Relaxed structures from a DFT study of these cases:
- an In vacancy with added H near the interface of amorphous HfO2 on amorphous In2O3
- an In vacancy near the interface of amorphous HfO2 on amorphous In2O3

They can include metastable forms and reference structures, such as a clean host or a free molecule. Learned potentials proposed many of the starting structures, and made any amorphous part.

A periodic cell (HHf40In51O158, charge +4), relaxed in HSE06:
250
Lattice="11 0 0 0 11 0 0 0 26.2338" pbc="T T T"
O 10.897 9.476 0.068
O 0.039 4.475 0.159
Hf 5.272 5.485 0.153
Hf 7.733 8.229 0.302
O 5.813 9.496 0.292
O 9.503 7.24 0.392
O 1.118 0.791 0.535
In 9.786 0.211 0.562
O 7.701 0.876 0.661
O 3.723 6.54 0.742
In 1.621 5.7 0.862
O 2.751 3.661 0.977
In 0.741 2.857 1.287
O 2.782 9.596 1.266
In 5.753 0.384 1.383
In 4.431 8.351 1.536
O 3.801 1.259 1.579
O 8.673 9.518 1.71
O 9.919 1.925 1.808
In 7.978 2.856 1.918
O 5.585 4.78 1.989
O 6.619 7.6 2.01
In 10.611 8.468 2.018
O 1.169 7.152 2.419
In 2.165 0.184 2.485
O 6.114 2.135 2.556
In 4.221 3.164 2.587
O 0.784 4.572 2.656
O 8.336 4.683 3.08
O 0.274 10.201 3.186
O 1.344 1.947 3.263
In 6.665 5.982 3.339
O 5.707 10.274 3.287
In 7.508 9.091 3.42
In 10.239 5.558 3.632
O 4.192 7.741 3.553
O 9.566 7.602 3.715
In 10.315 1.456 3.857
O 8.281 1.919 3.955
In 2.436 6.645 3.971
O 3.382 4.654 4.091
In 6.38 1.015 4.499
In 1.504 3.67 4.484
O 4.338 2.159 4.558
O 2.732 10.649 4.574
O 10.377 3.442 4.83
O 6.979 7.572 4.837
In 4.329 9.266 4.97
O 7.895 10.359 5.015
In 0.884 9.719 5.148
In 8.245 3.693 5.162
O 6.353 5.016 5.198
O 0.911 5.688 5.169
O 2.302 8.139 5.546
O 10.794 0.585 5.689
In 4.695 3.896 5.683
O 9.084 5.595 5.689
In 8.946 7.641 5.793
In 3.253 1.073 6.087
O 6.766 2.51 6.064
O 5.165 10.924 6.172
O 1.871 2.757 6.377
O 10.372 9.007 6.501
In 6.095 6.601 6.618
In 9.081 10.755 6.601
In 10.757 4.968 6.813
O 4.719 8.261 6.952
O 4.296 5.53 7.062
In 2.831 7.043 7.268
O 4.266 2.615 7.379
In 0.392 1.726 7.482
O 7.432 8.011 7.522
O 1.974 0.085 7.595
O 9.833 3.203 7.571
In 6.067 1.647 7.758
O 7.541 0.115 7.992
O 1.61 5.223 7.968
In 5.942 9.657 7.966
O 10.14 6.516 8.133
O 10.239 0.204 8.384
In 2.884 3.713 8.444
O 7.325 5.282 8.644
In 0.42 9.407 8.581
O 1.704 7.827 8.754
O 4.766 0.241 8.948
In 8.444 7.099 9.114
In 8.689 3.621 9.27
O 1.489 2.321 9.352
In 2.68 0.511 9.588
O 6.647 2.556 9.555
In 0.643 6.099 9.618
O 9.653 8.924 9.657
In 8.764 10.949 9.898
In 5.964 4.59 10.039
O 3.993 4.264 10.087
O 10.228 4.627 10.21
O 6.741 9.917 10.16
O 1.432 10.099 10.418
O 9.281 1.979 10.617
H 6.922 9.087 10.648
In 5.603 0.933 10.752
O 3.391 7.195 11.002
In 0.264 2.967 11.06
O 4.777 7.49 11.076
O 7.86 7.516 11.062
O 3.651 1.198 11.324
O 0.467 7.181 11.395
O 7.445 4.466 11.524
O 1.523 4.732 11.451
O 5.378 6.275 11.499
In 9.712 8.345 11.739
In 1.954 8.651 11.769
In 3.463 5.191 11.967
O 9.023 10.338 11.961
O 6.841 1.1 12.3
In 8.232 2.756 12.45
In 7.423 6.252 12.649
O 0.919 1.619 12.661
In 0.042 5.57 12.836
O 10.174 3.705 12.903
In 3.009 2.172 13.066
O 4.453 3.67 13.078
O 0.274 9.096 13.202
In 10.523 0.011 13.289
O 9.375 6.922 13.319
O 3.198 9.067 13.379
In 7.434 10.44 13.374
O 6.227 8.629 13.681
O 3.582 6.184 13.896
O 9.244 1.54 13.97
O 1.643 3.851 14.129
O 7.203 3.365 14.249
O 6.366 6.016 14.416
O 3.704 0.918 14.545
Hf 0.122 2.648 14.563
Hf 4.327 7.964 14.601
O 0.624 6.325 14.713
O 8.933 9.466 14.654
Hf 5.415 4.135 14.828
In 2.27 10.374 14.775
O 0.583 0.559 15.081
Hf 10.422 8.007 15.118
O 6.357 8.519 15.141
O 6.972 0.351 15.178
Hf 2.335 5.43 15.435
Hf 8.009 2.154 15.685
O 9.685 3.559 15.689
O 1.207 8.798 15.683
O 3.597 3.846 15.858
O 3.894 9.633 16.005
O 9.076 6.397 16.104
Hf 4.958 0.594 16.197
O 3.385 7.107 16.223
O 5.917 2.534 16.278
Hf 7.121 6.729 16.329
O 0.955 2.497 16.541
Hf 8.165 10.03 16.55
O 9.267 0.745 16.608
O 5.753 5.234 16.633
O 9.865 8.877 16.962
Hf 9.371 4.712 17.302
O 1.798 5.062 17.343
Hf 0.205 0.847 17.401
O 7.142 8.376 17.388
Hf 2.36 8.495 17.364
O 3.618 1.11 17.531
O 8.064 3.175 17.533
O 6.319 10.813 17.475
Hf 2.612 3.133 17.627
O 1.426 10.306 17.915
Hf 6.283 3.956 18.044
O 7.637 5.622 18.19
O 0.817 7.446 18.16
O 4.441 3.376 18.531
O 10.639 4.466 18.753
O 8.521 10.124 18.769
O 1.537 1.668 18.897
O 10.113 1.515 18.998
Hf 10.211 8.592 19.032
O 3.3 9 19.11
Hf 6.515 9.624 19.085
Hf 2.963 0.102 19.349
Hf 1.273 5.807 19.381
O 5.822 7.826 19.534
O 2.16 3.877 19.586
O 3.182 6.273 19.661
O 8.964 7.314 19.825
O 4.985 10.743 19.859
Hf 0.249 2.917 20.095
O 6.134 4.484 20.086
Hf 7.117 6.417 20.309
Hf 8.927 0.523 20.364
O 10.526 10.015 20.397
O 7.204 1.774 20.541
Hf 4.109 3.616 20.506
Hf 4.021 7.668 20.647
O 0.41 7.554 20.653
O 3.661 1.655 20.781
O 7.174 10.182 21.001
O 0.334 4.951 21.139
O 2.08 10.614 21.109
O 9.599 2.421 21.27
O 8.478 5.125 21.265
Hf 5.665 0.731 21.52
O 5.46 6.651 21.669
Hf 7.472 3.465 21.786
O 1.136 2.469 21.903
O 3.216 4.654 21.937
Hf 9.893 6.567 21.883
O 7.822 7.526 22.036
Hf 0.85 9.226 21.95
O 5.395 2.818 22.107
O 2.721 8.003 22.167
O 9.156 0.122 22.325
Hf 2.512 1.019 22.704
O 9.991 8.527 22.745
O 4.276 10.868 22.697
Hf 8.011 9.519 22.897
Hf 1.312 4.407 22.97
O 0.729 0.272 23.24
Hf 10.223 1.676 23.165
O 6.496 4.738 23.194
O 0.506 6.378 23.289
O 8.206 2.702 23.441
O 6.753 0.247 23.477
Hf 6.605 6.72 23.543
Hf 4.44 4.329 23.565
O 6.162 8.755 23.67
O 2.988 2.739 23.782
O 10.741 3.538 23.863
O 9.035 6.262 23.967
O 1.156 8.898 24.001
Hf 2.608 7.235 24.145
O 4.675 6.295 24.262
O 2.544 5.179 24.371
Hf 5.001 10.237 24.516
O 3.006 0.339 24.789
Hf 10.439 7.813 24.8
O 8.558 9.005 24.846
O 9.384 1.048 24.934
Hf 7.419 1.694 25.029
O 3.554 8.833 25.016
In 9.409 4.571 25.168
O 5.438 1.057 25.519
O 4.942 3.768 25.456
O 6.806 6.598 25.68
O 1.261 7.246 25.73
Hf 1.846 9.964 25.724
In 3.499 2.147 25.836
O 7.896 3.484 26.093

A periodic cell (HHf40In51O158, charge +3, net moment 1 μB), relaxed in HSE06:
250
Lattice="11 0 0 0 11 0 0 0 26.2338" pbc="T T T"
O 9.52 7.162 0.19
Hf 7.704 8.152 0.22
O 5.806 9.427 0.302
O 10.951 4.576 0.42
Hf 5.717 5.43 0.388
In 1.799 5.649 0.397
O 3.994 6.339 0.533
In 9.815 0.275 0.633
O 1.013 0.911 0.57
O 7.738 0.95 0.728
O 2.659 3.697 0.878
O 2.693 9.82 1.023
In 4.055 8.319 1.104
In 0.768 2.967 1.44
In 5.845 0.299 1.49
O 3.94 1.335 1.705
O 6.844 6.95 1.737
O 8.591 9.303 1.694
In 10.708 8.287 1.835
In 7.953 2.859 1.929
O 1.524 7.211 1.881
O 9.887 1.97 1.972
O 5.806 4.369 2.101
In 2.175 0.179 2.45
O 6.379 1.884 2.927
In 4.405 2.972 2.934
O 1.06 4.757 2.952
O 0.24 10.142 2.973
O 4.257 7.665 3.071
O 1.488 1.979 3.25
O 8.475 4.386 3.276
In 7.366 8.721 3.277
O 5.821 10.122 3.282
In 6.759 5.551 3.498
In 2.566 6.362 3.461
O 9.942 7.434 3.673
In 10.309 5.358 3.836
In 10.49 1.392 3.882
O 3.575 4.537 4.063
O 2.712 10.448 4.438
O 7.068 7.169 4.647
In 6.395 0.646 4.701
In 1.739 3.57 4.69
O 8.543 1.396 4.806
O 4.404 1.944 4.831
O 10.549 3.334 4.768
In 4.209 8.85 4.791
In 0.856 9.383 4.857
O 2.228 7.823 4.985
O 8.004 9.648 5.084
O 6.693 4.473 5.504
O 0.113 0.397 5.571
In 8.583 3.425 5.584
O 1.298 5.4 5.657
In 8.934 7.667 5.661
O 9.407 5.594 5.838
O 4.975 10.461 6.041
In 3.106 0.693 6.102
O 4.614 7.268 6.122
In 9.191 10.812 6.208
In 5.204 3.158 6.297
O 10.485 8.913 6.426
O 1.986 2.481 6.477
O 6.681 1.68 6.58
In 2.865 6.312 6.682
In 6.252 6.222 6.757
In 10.938 5.05 7.209
O 4.448 4.736 7.333
O 9.811 3.209 7.432
O 7.667 7.689 7.388
In 0.398 1.549 7.515
O 1.724 10.787 7.684
In 5.715 0.235 7.865
O 4.143 1.699 7.92
O 2.209 7.755 8.026
O 9.687 0.436 8.072
O 1.838 4.979 8.268
In 0.528 8.971 8.335
O 7.606 5.156 8.496
O 10.716 6.772 8.482
In 3.107 3.418 8.642
H 6.094 7.669 8.769
O 5.389 7.022 8.911
In 8.749 7.022 8.987
O 4.404 10.097 9.037
In 8.793 3.458 9.265
In 3.661 8.239 9.335
O 6.927 0.831 9.424
O 1.478 2.066 9.371
In 2.738 0.298 9.534
O 9.797 9.101 9.662
In 8.838 0.064 9.944
O 10.463 4.464 9.938
In 6.123 5.204 9.953
In 1.091 5.865 9.996
O 6.834 9.196 9.996
O 4.559 3.814 10.132
O 1.825 9.499 10.233
O 9.498 1.912 10.691
In 5.659 1.988 10.703
O 7.254 3.532 10.717
O 2.942 6.958 10.853
O 6.025 9.307 10.862
O 8.172 7.051 10.962
O 3.771 1.2 11.138
In 0.377 2.915 11.066
O 1.93 4.361 11.338
O 0.322 6.94 11.648
In 9.689 8.344 11.685
O 5.653 5.96 11.774
In 3.705 5.25 11.974
In 1.854 8.411 12.004
O 8.774 10.278 11.98
O 6.705 1.284 12.344
In 8.2 2.803 12.44
O 0.991 1.717 12.77
In 3.068 2.107 12.847
O 10.078 3.771 12.785
In 7.129 6.916 12.82
O 0.176 9.183 13.147
O 4.396 3.619 13.171
In 10.729 5.626 13.196
O 6.035 8.711 13.342
In 7.058 10.507 13.287
O 9.176 7.153 13.492
O 3.142 9.029 13.467
In 10.175 10.948 13.506
O 9.19 1.69 13.984
O 3.641 6.197 13.972
O 7.147 3.613 14.213
O 1.294 4.229 14.201
O 3.625 0.98 14.499
Hf 0.094 2.7 14.546
O 6.204 6.295 14.615
Hf 4.443 8.046 14.665
O 8.835 9.656 14.66
In 2.186 10.469 14.701
Hf 5.306 4.319 14.842
O 0.536 6.587 14.849
O 6.845 0.485 15.149
O 0.455 0.608 15.103
Hf 10.29 8.159 15.203
Hf 2.263 5.587 15.454
Hf 7.899 2.304 15.624
O 9.632 3.689 15.64
O 6.335 8.661 15.613
O 1.094 9 15.693
O 3.474 3.961 15.859
O 3.817 9.774 16.012
Hf 4.843 0.696 16.185
O 5.82 2.674 16.236
O 8.996 6.538 16.189
O 3.317 7.256 16.249
O 0.897 2.557 16.518
Hf 7.032 6.858 16.483
Hf 8.007 10.179 16.532
O 9.133 0.89 16.592
O 5.646 5.341 16.739
O 9.775 9.098 16.965
Hf 9.317 4.796 17.275
Hf 2.269 8.665 17.317
Hf 0.078 0.946 17.405
O 1.702 5.148 17.351
O 7.989 3.285 17.478
O 6.207 10.926 17.489
O 3.522 1.198 17.556
Hf 2.528 3.235 17.631
O 7.258 8.502 17.596
O 1.28 10.43 17.983
Hf 6.203 4.017 18.06
O 0.723 7.558 18.063
O 7.582 5.69 18.25
O 4.358 3.443 18.548
O 10.568 4.548 18.74
O 8.459 10.336 18.805
O 1.446 1.797 18.908
O 10.026 1.658 19.025
Hf 10.13 8.718 18.972
O 3.168 9.167 19.113
Hf 6.482 9.808 19.138
Hf 1.196 5.913 19.308
Hf 2.854 0.255 19.401
O 3.112 6.378 19.546
O 5.769 7.993 19.471
O 2.093 3.994 19.608
O 8.934 7.416 19.816
O 4.897 10.859 19.918
Hf 0.18 3.04 20.125
O 6.06 4.562 20.082
Hf 7.075 6.52 20.235
Hf 8.901 0.668 20.431
O 10.481 10.101 20.356
Hf 4.045 3.752 20.524
O 0.379 7.617 20.523
Hf 3.967 7.78 20.498
O 7.165 1.9 20.584
O 3.597 1.794 20.807
O 0.242 5.031 21.12
O 7.146 10.353 21.055
O 8.4 5.233 21.219
O 1.911 10.843 21.214
O 9.554 2.555 21.331
O 5.401 6.737 21.493
Hf 5.592 0.88 21.551
Hf 7.406 3.596 21.823
Hf 9.841 6.637 21.82
Hf 0.817 9.22 21.773
O 1.056 2.577 21.972
O 3.155 4.802 21.96
O 7.75 7.647 22.001
O 2.707 8.198 22.002
O 5.338 2.941 22.131
O 9.247 0.23 22.397
O 9.959 8.615 22.626
O 4.234 0.022 22.75
Hf 2.474 1.197 22.821
Hf 8.004 9.637 22.893
Hf 1.274 4.548 22.956
O 0.658 6.592 23.068
O 6.412 4.895 23.152
Hf 10.198 1.882 23.284
Hf 6.368 6.912 23.369
O 6.742 0.416 23.538
O 8.165 2.855 23.496
Hf 4.39 4.485 23.62
O 6.107 8.944 23.605
O 0.803 0.698 23.815
O 3.006 2.906 23.806
O 1.115 9.143 23.824
O 9.255 6.33 23.857
O 4.461 6.543 23.897
O 10.72 3.762 23.961
Hf 2.558 7.409 23.956
O 2.448 5.306 24.455
Hf 4.992 10.387 24.556
Hf 10.437 7.947 24.661
O 8.529 9.052 24.79
O 3.142 0.548 24.874
O 9.342 1.221 25.033
O 3.474 8.978 24.958
Hf 7.41 1.827 25.068
In 9.418 4.845 25.332
O 6.803 6.627 25.39
O 5.042 3.92 25.469
O 1.219 7.355 25.518
Hf 1.687 10.286 25.513
O 5.507 1.124 25.671
In 3.624 2.302 25.934
O 7.816 3.713 26.184
O 10.825 9.545 26.215

A periodic cell (HHf40In51O158, charge +2, net moment 2 μB), relaxed in HSE06:
250
Lattice="11 0 0 0 11 0 0 0 26.2338" pbc="T T T"
O 9.546 7.168 0.204
Hf 7.727 8.146 0.222
O 5.816 9.423 0.319
O 10.978 4.581 0.426
Hf 5.75 5.415 0.392
In 1.829 5.654 0.374
O 4.027 6.328 0.535
In 9.84 0.281 0.634
O 1.03 0.912 0.584
O 7.754 0.951 0.739
O 2.68 3.698 0.891
O 2.706 9.813 1.018
In 4.063 8.308 1.104
In 5.86 0.292 1.502
In 0.787 2.974 1.456
O 3.953 1.328 1.715
O 6.87 6.933 1.738
O 8.601 9.299 1.702
In 10.73 8.276 1.832
In 7.967 2.855 1.941
O 1.552 7.2 1.876
O 9.903 1.972 1.983
O 5.817 4.362 2.114
In 2.183 0.173 2.446
O 6.392 1.879 2.937
In 4.411 2.968 2.94
O 1.071 4.756 2.977
O 0.26 10.127 2.976
O 4.272 7.665 3.076
O 1.505 1.976 3.261
O 8.49 4.384 3.287
In 7.389 8.72 3.288
O 5.84 10.119 3.305
In 6.773 5.546 3.507
In 2.584 6.357 3.466
O 9.977 7.433 3.689
In 10.506 1.389 3.894
In 10.322 5.354 3.865
O 3.588 4.534 4.074
O 2.727 10.442 4.446
O 7.094 7.165 4.65
In 6.405 0.654 4.716
In 1.748 3.572 4.708
O 8.559 1.384 4.817
O 4.417 1.944 4.839
O 10.556 3.327 4.779
In 4.23 8.853 4.798
In 0.869 9.37 4.861
O 2.245 7.813 4.994
O 8.034 9.634 5.097
O 6.708 4.471 5.514
O 0.132 0.386 5.577
In 8.593 3.415 5.606
O 1.31 5.394 5.693
In 8.954 7.661 5.677
O 9.43 5.59 5.866
In 3.117 0.692 6.112
O 4.639 7.274 6.127
O 4.991 10.471 6.063
In 9.214 10.803 6.222
In 5.203 3.163 6.309
O 10.51 8.906 6.442
O 1.99 2.468 6.477
O 6.698 1.698 6.586
In 2.885 6.323 6.703
In 6.264 6.21 6.779
O 4.467 4.755 7.335
In 10.957 5.048 7.258
O 9.824 3.202 7.44
O 7.684 7.683 7.401
In 0.414 1.549 7.535
O 1.741 10.791 7.711
In 5.729 0.264 7.887
O 4.162 1.732 7.918
O 9.7 0.437 8.085
O 2.25 7.771 8.056
O 1.875 5 8.293
In 0.556 8.974 8.357
O 7.634 5.166 8.513
O 10.746 6.795 8.504
In 3.136 3.44 8.698
H 6.105 7.675 8.747
O 5.405 7.034 8.932
In 8.776 7.038 9.006
O 4.423 10.122 9.063
In 8.816 3.458 9.279
O 6.952 0.872 9.434
O 1.502 2.076 9.383
In 3.686 8.26 9.387
In 2.75 0.308 9.57
O 9.833 9.122 9.685
O 10.511 4.469 9.895
O 6.914 9.217 9.864
In 8.859 0.082 9.972
In 6.18 5.243 10
In 1.13 5.888 10.026
O 4.614 3.842 10.14
O 1.863 9.501 10.274
O 9.53 1.926 10.694
In 5.681 2.018 10.727
O 7.289 3.551 10.731
O 6.146 9.273 10.772
O 2.977 6.973 10.903
O 8.198 7.059 10.979
O 3.789 1.233 11.149
In 0.403 2.941 11.085
O 1.99 4.365 11.316
O 0.354 6.951 11.676
In 9.715 8.359 11.706
O 5.697 5.963 11.823
In 3.746 5.266 12.012
O 8.757 10.283 12
In 1.882 8.428 12.068
O 6.724 1.304 12.357
In 8.206 2.843 12.465
O 1.027 1.772 12.787
O 10.094 3.802 12.762
In 3.094 2.133 12.876
In 7.143 6.99 12.863
O 4.435 3.625 13.178
In 10.719 5.651 13.241
O 0.165 9.212 13.162
O 5.994 8.739 13.279
In 7.002 10.51 13.294
O 9.206 7.187 13.516
O 3.165 9.028 13.527
In 10.112 10.939 13.564
O 9.194 1.728 13.99
O 3.806 6.123 14.072
O 7.137 3.662 14.202
O 1.297 4.262 14.214
O 3.631 1.005 14.525
Hf 0.102 2.72 14.557
O 6.341 6.342 14.686
O 8.766 9.626 14.696
In 2.196 10.483 14.717
Hf 5.306 4.433 14.846
Hf 4.563 8.102 14.765
O 0.559 6.628 14.854
O 0.44 0.61 15.09
O 6.817 0.508 15.17
Hf 10.302 8.191 15.251
Hf 2.286 5.616 15.476
Hf 7.875 2.365 15.623
O 9.639 3.766 15.612
O 1.118 8.992 15.672
O 3.476 3.983 15.88
O 6.16 8.626 15.943
O 3.789 9.833 16.051
Hf 4.845 0.701 16.204
O 5.832 2.723 16.265
O 9.055 6.668 16.272
O 3.287 7.286 16.264
O 0.876 2.534 16.525
O 9.091 0.969 16.569
Hf 7.024 6.983 16.613
Hf 8.004 10.235 16.566
O 5.634 5.419 16.776
O 9.962 9.474 16.939
Hf 9.333 4.853 17.264
O 1.669 5.164 17.347
Hf 2.223 8.661 17.326
Hf 0.048 0.891 17.389
O 8 3.349 17.461
O 6.185 10.871 17.521
O 3.581 1.263 17.602
Hf 2.513 3.247 17.634
O 7.799 8.505 17.821
O 1.423 10.512 17.898
Hf 6.194 4.057 18.044
O 0.598 7.595 18.049
O 7.597 5.699 18.292
O 4.341 3.515 18.55
O 10.553 4.553 18.748
O 8.418 10.524 18.816
O 1.447 1.804 18.91
Hf 9.905 8.713 18.867
O 10.042 1.66 19.033
O 3.135 9.172 19.117
Hf 6.522 9.778 19.152
Hf 1.153 5.939 19.314
O 5.789 7.92 19.299
Hf 2.861 0.259 19.37
O 3.07 6.419 19.512
O 2.082 4.012 19.615
O 8.964 7.323 19.924
O 4.901 10.78 19.953
Hf 0.189 3.04 20.116
O 6.058 4.551 20.106
Hf 7.082 6.495 20.249
O 10.438 10.033 20.267
Hf 8.911 0.698 20.442
Hf 3.971 7.806 20.438
Hf 4.043 3.739 20.524
O 0.398 7.562 20.545
O 7.161 1.885 20.612
O 3.627 1.778 20.791
O 0.236 5.012 21.139
O 7.154 10.322 21.076
O 1.88 10.857 21.196
O 9.562 2.559 21.346
O 8.389 5.209 21.26
O 5.417 6.822 21.469
Hf 5.59 0.854 21.552
Hf 0.801 9.199 21.705
Hf 7.391 3.585 21.84
Hf 9.852 6.614 21.816
O 1.065 2.567 21.974
O 3.168 4.808 21.959
O 7.754 7.647 22.036
O 2.721 8.201 21.963
O 5.331 2.925 22.156
O 9.288 0.21 22.401
O 9.973 8.602 22.619
O 4.232 0.015 22.763
Hf 2.467 1.181 22.817
Hf 8.029 9.624 22.897
Hf 1.286 4.535 22.957
O 6.391 4.909 23.14
O 0.678 6.577 23.085
Hf 10.209 1.879 23.289
Hf 6.356 6.926 23.371
O 6.753 0.421 23.546
O 8.172 2.866 23.518
Hf 4.389 4.477 23.623
O 6.128 8.952 23.64
O 0.814 0.708 23.844
O 2.998 2.901 23.804
O 1.127 9.148 23.785
O 9.282 6.325 23.883
O 4.452 6.545 23.876
Hf 2.562 7.416 23.916
O 10.739 3.751 23.975
O 2.459 5.304 24.461
Hf 10.459 7.941 24.65
Hf 5.002 10.389 24.565
O 8.557 9.051 24.799
O 3.151 0.548 24.886
O 3.483 8.979 24.942
O 9.349 1.22 25.04
Hf 7.417 1.82 25.074
In 9.438 4.835 25.338
O 6.812 6.628 25.39
O 5.055 3.912 25.471
O 1.251 7.384 25.514
Hf 1.7 10.266 25.495
O 5.517 1.121 25.688
In 3.628 2.297 25.939
O 7.824 3.723 26.201
O 10.843 9.549 26.218

A periodic cell (HHf40In51O158, charge +2), relaxed in HSE06:
250
Lattice="11 0 0 0 11 0 0 0 26.2338" pbc="T T T"
O 10.848 9.464 0
O 9.544 7.068 0.175
Hf 7.728 8.081 0.191
Hf 5.793 5.338 0.347
O 5.804 9.366 0.347
O 0.041 4.478 0.447
In 1.885 5.56 0.358
O 4.054 6.242 0.468
In 9.792 0.187 0.631
O 1.007 0.84 0.6
O 7.715 0.914 0.734
O 2.762 3.581 0.998
O 2.687 9.732 1.031
In 4.029 8.205 1.087
In 5.83 0.23 1.505
In 0.79 2.859 1.489
O 8.634 9.286 1.619
O 3.917 1.205 1.698
O 6.886 6.863 1.655
O 1.653 7.095 1.843
In 10.823 8.181 1.817
In 7.95 2.809 1.911
O 9.87 1.86 2.021
O 5.756 4.375 2.113
In 2.185 0.093 2.481
In 4.28 2.974 2.769
O 6.325 1.89 2.866
O 1.126 4.639 3.023
O 0.368 9.993 3.025
O 4.295 7.587 3.064
O 8.454 4.34 3.216
O 1.457 1.879 3.308
In 7.469 8.818 3.259
In 6.808 5.62 3.432
O 5.856 10.127 3.413
In 2.577 6.295 3.51
O 10.093 7.225 3.567
In 10.3 5.169 3.833
In 10.411 1.294 3.949
O 3.627 4.463 4.168
O 7.17 7.263 4.568
O 2.846 10.407 4.561
In 6.295 0.851 4.71
O 4.322 1.948 4.758
O 10.465 3.221 4.81
In 1.688 3.477 4.77
In 4.325 8.827 4.759
O 8.648 9.507 4.776
O 8.463 1.258 4.935
In 0.978 9.38 4.947
O 2.302 7.757 5.003
O 6.702 4.733 5.418
In 9.179 7.582 5.522
O 0.142 0.374 5.64
In 8.459 3.351 5.728
O 1.303 5.327 5.728
In 5.003 3.603 5.815
O 9.437 5.513 5.843
O 4.701 7.31 6.126
In 3.216 0.691 6.234
O 5.201 10.663 6.198
In 9.254 10.63 6.285
O 6.572 2.227 6.432
O 10.674 8.836 6.498
O 2.028 2.446 6.56
In 2.87 6.351 6.709
In 6.451 6.456 6.741
O 7.93 7.851 7.229
O 4.271 4.766 7.279
In 10.907 5.013 7.31
O 9.759 3.175 7.481
In 0.372 1.522 7.573
O 1.796 10.785 7.787
In 5.983 0.71 7.869
O 2.377 7.862 8.022
O 9.607 0.422 8.097
O 4.065 1.552 8.186
O 1.802 5 8.352
O 7.59 5.32 8.444
In 0.638 8.952 8.42
O 10.771 6.793 8.542
In 3.134 3.456 8.59
O 5.533 7.279 8.923
In 8.798 7.213 8.955
H 6.155 8.025 8.966
O 6.929 9.947 9.144
O 7.066 1.679 9.32
In 8.615 3.383 9.291
O 1.425 2.091 9.393
O 4.709 10.07 9.376
In 3.704 8.19 9.494
In 2.767 0.42 9.635
O 9.911 9.145 9.717
O 10.377 4.41 9.899
In 8.684 0.079 9.963
In 6.232 5.474 10.008
O 4.563 4.075 10.09
In 1.013 5.788 10.09
O 5.903 10.049 10.129
O 2.036 9.519 10.291
O 9.435 1.884 10.76
In 5.603 2.341 10.808
O 7.279 3.856 10.903
O 2.865 6.923 10.908
O 8.056 7.199 10.886
In 0.303 2.889 11.074
O 3.771 1.367 11.189
O 1.887 4.318 11.43
O 0.278 6.947 11.68
In 9.643 8.369 11.702
O 5.567 6.156 11.787
In 3.71 5.244 11.95
O 8.639 10.271 11.991
In 1.818 8.408 12.07
O 6.691 1.379 12.265
In 8.193 2.874 12.478
O 0.946 1.717 12.791
O 10.082 3.777 12.802
In 7.075 7.072 12.824
In 2.979 2.215 12.915
O 4.465 3.609 13.098
O 0.112 9.225 13.123
In 10.673 5.632 13.232
O 5.894 8.794 13.212
In 6.847 10.575 13.176
O 9.141 7.162 13.475
O 3.103 8.999 13.525
In 10.024 10.926 13.544
O 9.132 1.712 13.998
O 3.768 6.073 14.062
O 7.099 3.663 14.232
O 1.292 4.187 14.242
O 3.566 1.017 14.518
Hf 0.051 2.681 14.566
O 6.283 6.362 14.641
Hf 4.523 8.078 14.737
O 8.751 9.571 14.692
In 2.143 10.479 14.692
Hf 5.268 4.438 14.815
O 0.53 6.597 14.825
O 6.765 0.478 15.115
O 0.369 0.571 15.094
Hf 10.265 8.17 15.243
Hf 2.255 5.579 15.458
Hf 7.826 2.336 15.626
O 9.6 3.734 15.624
O 1.08 8.964 15.646
O 3.458 3.948 15.86
O 6.128 8.608 15.905
O 3.747 9.815 16.023
Hf 4.805 0.676 16.181
O 3.258 7.261 16.244
O 5.795 2.68 16.271
O 9.027 6.637 16.25
O 0.834 2.488 16.533
Hf 7.961 10.192 16.521
O 9.033 0.93 16.564
Hf 6.994 6.961 16.572
O 5.615 5.394 16.737
O 9.935 9.453 16.934
Hf 9.294 4.823 17.265
O 1.649 5.125 17.336
Hf 2.19 8.635 17.296
Hf 10.997 0.84 17.375
O 7.965 3.316 17.471
O 6.157 10.841 17.493
O 3.549 1.227 17.595
Hf 2.477 3.202 17.618
O 7.762 8.475 17.787
O 1.39 10.476 17.883
Hf 6.154 4.026 18.016
O 0.574 7.559 18.032
O 7.556 5.677 18.266
O 4.304 3.486 18.532
O 10.525 4.516 18.742
O 8.395 10.475 18.815
O 1.417 1.758 18.91
Hf 9.878 8.68 18.852
O 10.007 1.62 19.028
O 3.102 9.127 19.096
Hf 6.497 9.746 19.127
Hf 1.133 5.896 19.296
O 5.767 7.889 19.284
Hf 2.829 0.219 19.351
O 3.053 6.361 19.516
O 2.051 3.967 19.604
O 8.943 7.281 19.901
O 4.873 10.739 19.933
Hf 0.161 2.995 20.106
O 6.036 4.502 20.086
Hf 7.061 6.451 20.221
O 10.423 9.985 20.259
Hf 8.888 0.649 20.437
Hf 3.949 7.768 20.416
Hf 4.016 3.695 20.506
O 0.384 7.509 20.533
O 7.14 1.833 20.607
O 3.604 1.733 20.778
O 0.21 4.96 21.137
O 7.122 10.273 21.07
O 8.367 5.164 21.236
O 1.862 10.806 21.191
O 9.539 2.514 21.346
O 5.395 6.773 21.44
Hf 5.561 0.807 21.532
Hf 0.788 9.142 21.694
Hf 7.376 3.536 21.823
Hf 9.835 6.562 21.796
O 1.041 2.518 21.974
O 3.138 4.737 21.96
O 7.74 7.598 22.023
O 2.713 8.158 21.956
O 5.31 2.878 22.142
O 9.268 0.16 22.396
O 9.966 8.547 22.603
Hf 2.436 1.117 22.808
O 4.22 10.964 22.759
Hf 8.016 9.572 22.886
Hf 1.259 4.48 22.951
O 6.376 4.856 23.123
O 0.688 6.529 23.067
Hf 10.183 1.832 23.291
Hf 6.326 6.874 23.337
O 8.143 2.803 23.504
O 6.742 0.361 23.555
Hf 4.38 4.406 23.605
O 6.12 8.896 23.645
O 0.787 0.658 23.843
O 2.993 2.825 23.813
O 4.426 6.477 23.841
O 1.12 9.094 23.786
O 9.305 6.262 23.861
Hf 2.549 7.353 23.906
O 10.721 3.701 23.991
O 2.447 5.223 24.467
Hf 10.459 7.879 24.628
Hf 4.986 10.327 24.558
O 8.573 9.001 24.782
O 3.126 0.47 24.877
O 3.475 8.908 24.949
O 9.322 1.167 25.047
Hf 7.388 1.766 25.055
O 6.816 6.584 25.334
O 5.061 3.821 25.445
In 9.469 4.823 25.382
O 1.24 7.303 25.51
Hf 1.691 10.195 25.509
O 5.491 1.056 25.679
In 3.623 2.218 25.902
O 7.811 3.717 26.194
